Relaxed point defects in RaHgTe2 (I4/mcm)

Each is one defect in a periodic cell, named by the atoms that it adds and removes. Nearby atoms may have rearranged, and its site needn't be the most stable one. Unless it was free, the lattice is the bulk crystal's, which may come from another functional.

One Hg vacancy (Hg15Ra16Te32, net moment 1.7 μB), relaxed in r2SCAN+rVV10:
63
Lattice="8.4672 8.4672 -8.9352 16.9344 16.9344 0 0 -16.9344 17.8705" pbc="T T T"
Te 6.609 6.092 -4.468
Te 15.076 14.559 -4.468
Hg 4.165 0.069 0
Te 2.297 1.937 0
Te 6.644 2.339 0
Hg 8.467 4.234 0
Te 10.291 6.129 0
Te 14.638 6.53 0
Hg 12.77 8.398 0
Te 10.899 10.269 0
Te 15.039 10.877 0
Hg 16.934 12.701 0
Te 18.829 14.524 0
Te 22.97 15.132 0
Ra 8.48 -0.008 2.237
Ra 12.738 4.231 2.222
Ra 16.937 8.43 2.222
Ra 21.176 12.688 2.237
Te 6.609 -2.376 4.442
Hg 0 -4.234 4.468
Te 2.375 -1.858 4.468
Te 10.842 -1.859 4.473
Hg 4.234 0 4.468
Te 6.092 1.858 4.468
Te 10.326 2.375 4.468
Hg 8.467 4.234 4.468
Hg 16.934 4.234 4.481
Te 15.077 6.091 4.493
Te 10.843 6.609 4.468
Hg 12.701 8.467 4.468
Te 14.559 10.325 4.468
Te 23.027 10.326 4.473
Te 18.793 10.842 4.468
Ra 4.271 -4.236 6.713
Ra 8.469 -0.037 6.713
Ra 12.709 4.221 6.699
Ra 16.947 8.459 6.699
Hg 4.559 -8.142 8.935
Te 2.404 -6.598 8.935
Te 6.704 -5.996 8.935
Te 10.23 -2.471 8.935
Te 14.53 -1.869 8.935
Hg 12.376 -0.325 8.935
Te 10.832 1.829 8.935
Te 15.07 2.369 8.935
Hg 16.934 4.234 8.935
Te 18.799 6.098 8.935
Te 23.037 6.638 8.935
Ra 8.465 -8.43 11.157
Ra 12.663 -4.231 11.157
Ra 16.921 0.008 11.172
Ra 21.16 4.247 11.172
Hg 4.234 -8.467 13.403
Te 6.092 -6.608 13.397
Te 10.325 -6.091 13.429
Te 10.842 -1.859 13.397
Hg 12.701 0 13.403
Te 18.792 2.376 13.377
Hg 16.934 4.234 13.39
Ra 4.196 -12.699 15.648
Ra 8.454 -8.459 15.634
Ra 12.693 -4.221 15.634
Ra 16.932 0.037 15.648
